Crystal record: Sc2S2Se (I-4m2)

The formula and the starting structure were drawn at random, so another structure may well be more stable.

We optimised the atoms and lattice with plane-wave LDA in Quantum ESPRESSO, keeping the symmetry. We then ran the hybrid HSE06+D3(BJ) (our DFT code) on the result. For comparison we relaxed it with the machine-learned potential PET-OMAD-S and r2SCAN (our DFT code).

Computing times, on virtual CPUs of a shared Intel Xeon (Granite Rapids) server
Method | k-points | One run
LDA (Quantum ESPRESSO) | 7×7×7 | not given
r2SCAN (our DFT code) | 7×7×7 | 38 s on 1 CPU
HSE06+D3(BJ) (our DFT code) | 4×4×4 | 3.1 min on 1 CPU
PET-OMAD-S | n/a | under 1 s on 1 CPU
One run is the wall time to compute the 5-atom cell from scratch, at fixed geometry with those k-points, plus any analysis of its bands, orbitals and charges, which differs between methods.

The formation energy's elemental references include the S8 molecule.

data_Sc2S2Se
_symmetry_space_group_name_H-M 'I-4m2'
_symmetry_Int_Tables_number 119
_cell_length_a 3.775
_cell_length_b 3.775
_cell_length_c 16
_cell_angle_alpha 90
_cell_angle_beta 90
_cell_angle_gamma 90
loop_
_atom_site_label
_atom_site_fract_x
_atom_site_fract_y
_atom_site_fract_z
S1 0 0.5 0.092
Sc1 0 0 0.5
Sc2 0 0.5 0.25
Se1 0.5 0 0.25

Property | Method and value
Band gap (eV) | LDA gives 0.27, HSE06+D3(BJ) gives 1.27, r2SCAN gives 0.79
Formation energy (eV/atom) | LDA gives −1.712, PET-OMAD-S gives −1.647, r2SCAN gives −1.909
Volume per atom (Å³) | LDA gives 22.80, PET-OMAD-S gives 23.54, r2SCAN gives 24.27
Harmonic-mean electron mass (m_e) | r2SCAN gives 0.345
Harmonic-mean hole mass (m_e) | r2SCAN gives 1.27
Highest TO phonon at Γ (cm⁻¹) | PET-OMAD-S gives 379, r2SCAN gives 379

PBEsol in our DFT code disagrees on the harmonic-mean electron mass, giving 0.254 m_e.

At 0 K, LDA in the program GPAW finds it unstable against strain, though r2SCAN finds no imaginary vibration at the zone centre.